Relaxed crystal structures

KBi2Cl7 (Cmmm), relaxed in r2SCAN+rVV10:
{"group": "Cmmm", "cell": {"a": 8.663, "b": 13.572, "c": 5.345}, "sites": [["K", "2a", 0, 0, 0], ["Bi", "4j", 0, 0.2969, 0.5], ["Cl", "2c", 0.5, 0, 0.5], ["Cl", "4i", 0, 0.2715, 0], ["Cl", "8q", 0.1875, 0.1337, 0.5]]}

K2PbCl6 (Fm-3m), relaxed in r2SCAN+rVV10:
{"group": "Fm-3m", "cell": {"a": 10.016}, "sites": [["K", "8c", 0.25, 0.25, 0.25], ["Pb", "4a", 0, 0, 0], ["Cl", "24e", 0.2522, 0, 0]]}

KPbCl3 (Pm-3m), relaxed in r2SCAN+rVV10:
{"group": "Pm-3m", "cell": {"a": 5.61}, "sites": [["K", "1a", 0, 0, 0], ["Pb", "1b", 0.5, 0.5, 0.5], ["Cl", "3c", 0, 0.5, 0.5]]}

KPb2Cl5 (Cmmm), relaxed in r2SCAN+rVV10:
{"group": "Cmmm", "cell": {"a": 16.473, "b": 5.666, "c": 5.532}, "sites": [["K", "2a", 0, 0, 0], ["Pb", "4h", 0.3357, 0, 0.5], ["Cl", "2c", 0.5, 0, 0.5], ["Cl", "4h", 0.1415, 0, 0.5], ["Cl", "4g", 0.3656, 0, 0]]}

KTl2Cl6 (Fd-3m), relaxed in r2SCAN+rVV10:
{"group": "Fd-3m", "origin": 2, "cell": {"a": 13.857}, "sites": [["K", "8a", 0.125, 0.125, 0.125], ["Tl", "16d", 0.5, 0.5, 0.5], ["Cl", "48f", 0.424, 0.125, 0.125]]}

KPbBiCl6 (F-43m), relaxed in r2SCAN+rVV10:
{"group": "F-43m", "cell": {"a": 11.01}, "sites": [["K", "4c", 0.25, 0.25, 0.25], ["Bi", "4a", 0, 0, 0], ["Pb", "4b", 0.5, 0.5, 0.5], ["Cl", "24f", 0.2441, 0, 0]]}

K2TlBiCl6 (Fm-3m), relaxed in r2SCAN+rVV10:
{"group": "Fm-3m", "cell": {"a": 11.275}, "sites": [["K", "8c", 0.25, 0.25, 0.25], ["Bi", "4a", 0, 0, 0], ["Tl", "4b", 0.5, 0.5, 0.5], ["Cl", "24e", 0.2382, 0, 0]]}

K2Hg5Cl12 (F-43m), relaxed in r2SCAN+rVV10:
{"group": "F-43m", "cell": {"a": 13.684}, "sites": [["K", "4b", 0.5, 0.5, 0.5], ["K", "4d", 0.75, 0.75, 0.75], ["Hg", "4a", 0, 0, 0], ["Hg", "16e", 0.1403, 0.1403, 0.1403], ["Cl", "24f", 0.1959, 0, 0], ["Cl", "24g", 0.0354, 0.25, 0.25]]}
